Relaxed point defects in Ga5SbAs6Al4P2 (Imm2)

Each is one defect in a periodic cell, named by the atoms that it adds and removes. Nearby atoms may have rearranged, and its site needn't be the most stable one. Unless it was free, the lattice is the bulk crystal's, which may come from another functional.

One interstitial H atom (Al16As24Ga20HP8Sb4, charge +1), loosely relaxed in r2SCAN:
73
Lattice="-8.0314 0 5.6707 -8.0314 0 -5.6707 2.0078 -18.0764 2.8354" pbc="T T T"
Ga -6.026 -2.203 -2.653
Ga -6.02 -13.919 -2.621
Al -6.024 -9.953 -2.555
Al -10.036 -6.174 -2.639
Al -6.022 -6.177 -2.633
Ga -10.055 -2.242 -2.585
H -6.488 -18.022 -1.452
As -4.008 -2.131 -1.271
Sb -3.912 -18.061 -1.223
As -8.038 -13.883 -1.232
As -4.019 -13.863 -1.226
P -8.032 -9.96 -1.208
P -4.017 -9.955 -1.209
As -12.043 -6.127 -1.209
As -8.03 -6.128 -1.21
As -4.011 -6.123 -1.21
As -12.059 -2.126 -1.212
As -8.018 -2.098 -1.247
Sb -8.218 -18.059 -1.098
Ga -4.026 -15.841 0.174
Al -12.049 -11.884 0.194
Al -8.035 -11.877 0.196
Al -4.022 -11.867 0.204
Ga -12.041 -4.123 0.212
Ga -8.019 -4.107 0.184
Ga -4.01 -4.11 0.201
Ga -8.066 -15.805 0.252
Al -12.045 -8.1 0.277
Al -8.032 -8.095 0.282
Al -4.015 -8.093 0.281
As -10.064 -15.91 1.628
As -6.019 -15.945 1.58
As -2.007 -15.91 1.556
As -14.058 -11.922 1.623
As -10.043 -11.916 1.623
As -6.028 -11.92 1.625
As -2.009 -11.923 1.623
P -14.052 -8.089 1.627
P -10.04 -8.081 1.627
P -6.024 -8.084 1.628
P -2.007 -8.088 1.626
As -14.05 -4.176 1.61
As -10.023 -4.165 1.598
As -6.02 -4.159 1.603
As -2.004 -4.165 1.607
Ga -1.992 -18.057 2.7
Ga -9.957 -18.058 2.808
Ga -5.965 -18.057 2.829
Ga -6.02 -13.945 3.017
Ga -2.012 -13.938 3.032
Al -10.033 -6.165 3.032
Al -6.018 -6.166 3.031
Ga -10.04 -2.188 3.004
Ga -6.008 -2.19 3.027
Ga -10.042 -13.915 3.05
Al -6.026 -9.952 3.115
Al -2.007 -9.954 3.114
Al -10.041 -9.948 3.113
Sb -7.974 -18.062 4.438
Sb -3.939 -18.06 4.439
As -8.022 -13.876 4.432
As -4.02 -13.886 4.434
As -8.04 -2.141 4.418
P -8.034 -9.96 4.462
P -4.017 -9.966 4.46
As -8.026 -6.127 4.461
Ga -8.036 -15.856 5.834
Ga -4.005 -15.853 5.859
Al -8.032 -11.879 5.866
Ga -8.019 -4.128 5.885
Al -8.029 -8.098 5.952
As -6.038 -15.9 7.248
Ga -5.78 -18.058 8.314

One interstitial H atom (Al16As24Ga20HP8Sb4, charge -1), loosely relaxed in r2SCAN:
73
Lattice="-8.0314 0 5.6707 -8.0314 0 -5.6707 2.0078 -18.0764 2.8354" pbc="T T T"
Ga -6.023 -18.068 -2.824
Ga -6.04 -13.972 -2.626
Al -6.035 -9.956 -2.572
Al -10.086 -6.179 -2.601
Al -6.038 -6.148 -2.636
Ga -10.038 -2.181 -2.622
Ga -6.02 -2.175 -2.618
Sb -8.026 -18.055 -1.21
Sb -4.018 -18.059 -1.214
As -8.047 -13.905 -1.224
As -4.016 -13.889 -1.231
P -8.044 -9.962 -1.198
P -4.018 -9.959 -1.217
As -8.043 -6.108 -1.208
As -4.015 -6.118 -1.213
As -12.046 -2.134 -1.226
As -8.029 -2.104 -1.22
As -4.013 -2.098 -1.22
As -12.048 -6.26 -1.11
Ga -12.055 -0.009 0.009
Ga -8.027 -15.86 0.233
Ga -4.013 -15.858 0.21
Al -8.025 -11.9 0.187
Al -4.017 -11.877 0.189
Ga -12.05 -4.168 0.174
Ga -8.029 -4.104 0.222
Ga -4.012 -4.102 0.209
Al -8.021 -8.08 0.271
Al -4.017 -8.098 0.272
Al -12.049 -11.57 0.381
Al -12.046 -8.43 0.464
H -12.047 -9.98 1.33
As -10.053 -15.963 1.6
As -6.011 -15.927 1.622
As -2.018 -15.927 1.622
As -6.026 -11.941 1.611
As -2.008 -11.942 1.61
P -6.024 -8.068 1.613
P -2.009 -8.07 1.612
As -6.014 -4.161 1.631
As -2.015 -4.168 1.633
As -14.048 -4.144 1.617
As -10.05 -4.146 1.613
As -14.118 -11.954 1.657
As -9.982 -11.958 1.655
P -14.119 -8.063 1.655
P -9.974 -8.061 1.654
Ga -6.023 -18.055 2.855
Ga -2.009 -18.053 2.86
Ga -10.025 -13.978 3.04
Al -10.023 -6.147 3.035
Ga -10.044 -2.174 3.043
Ga -5.972 -13.934 3.079
Ga -2.061 -13.935 3.078
Al -10.035 -9.957 3.094
Al -6.046 -9.956 3.068
Al -1.989 -9.957 3.067
Al -5.977 -6.174 3.068
Ga -6.021 -2.175 3.05
P -4.018 -9.961 4.309
As -8.021 -13.901 4.445
As -8.037 -2.112 4.445
Sb -8.041 -18.051 4.455
Sb -4.018 -18.043 4.461
P -8.025 -9.962 4.47
As -8.02 -6.111 4.464
As -4.017 -13.747 4.551
Ga -4.018 -15.81 5.849
Ga -8.033 -15.856 5.899
Al -8.04 -11.897 5.857
Al -8.041 -8.083 5.943
Ga -8.033 -4.108 5.891
As -6.015 -15.952 7.272

One interstitial H atom (Al16As24Ga20HP8Sb4, atomic moments summing to 0.4 μB), loosely relaxed in r2SCAN:
73
Lattice="-8.0314 0 5.6707 -8.0314 0 -5.6707 2.0078 -18.0764 2.8354" pbc="T T T"
Sb -10.098 -0.005 -4.01
Sb -6.07 -0.002 -4.031
Ga -6.013 -13.958 -2.624
Al -10.029 -6.192 -2.622
Al -6.019 -6.187 -2.618
Ga -10.015 -2.238 -2.616
Ga -6.007 -2.217 -2.633
Al -6.016 -9.972 -2.533
As -8.026 -13.888 -1.222
As -4.007 -13.895 -1.216
P -8.023 -9.987 -1.188
P -4.007 -9.979 -1.187
As -8.024 -6.178 -1.186
As -12.031 -6.148 -1.186
As -4.013 -6.149 -1.188
As -7.994 -2.223 -1.222
As -4.007 -2.158 -1.235
As -12.007 -2.137 -1.187
Ga -8.624 -0.003 -0.449
Ga -4.011 -0.005 -0.075
Ga -12.081 -0.003 0.038
Ga -0.058 -0.002 0.038
Ga -8.006 -15.851 0.218
Ga -4.001 -15.869 0.205
Al -12.034 -11.892 0.224
Al -8.022 -11.9 0.212
Al -4.01 -11.899 0.217
Ga -8.009 -4.18 0.236
Ga -12.029 -4.135 0.229
Ga -4.015 -4.136 0.226
Al -12.035 -8.112 0.303
Al -8.024 -8.131 0.303
Al -4.009 -8.115 0.3
H -7.551 -0.008 1.17
As -10 -15.944 1.648
As -5.988 -15.858 1.616
As -1.999 -15.926 1.6
As -14.046 -11.934 1.647
As -10.024 -11.936 1.65
As -6.016 -11.899 1.646
As -2.005 -11.936 1.649
P -14.046 -8.106 1.65
P -6.016 -8.086 1.65
P -2.001 -8.108 1.647
As -14.043 -4.189 1.619
As -10.021 -4.193 1.636
As -2.002 -4.199 1.616
P -10.03 -8.107 1.654
As -6.009 -4.177 1.652
Sb -10.101 -0.001 1.694
Ga -10.024 -13.949 3.067
Ga -6.007 -13.898 3.071
Ga -2.01 -13.95 3.06
Al -10.028 -9.972 3.138
Al -1.999 -9.971 3.136
Al -6.014 -9.946 3.137
Al -10.031 -6.19 3.059
Al -6.012 -6.176 3.062
Ga -10.01 -2.228 3.066
Ga -5.979 -2.222 3.105
Sb -3.899 -18.073 4.545
As -8.015 -13.882 4.471
As -4.004 -13.892 4.484
P -8.021 -9.971 4.487
P -4.006 -9.974 4.487
As -8.023 -6.142 4.485
As -8.015 -2.119 4.46
Ga -8.004 -15.851 5.898
Ga -3.973 -15.848 5.939
Al -8.024 -11.888 5.895
Ga -8.019 -4.123 5.886
Al -8.024 -8.109 5.974
As -6.009 -15.959 7.293
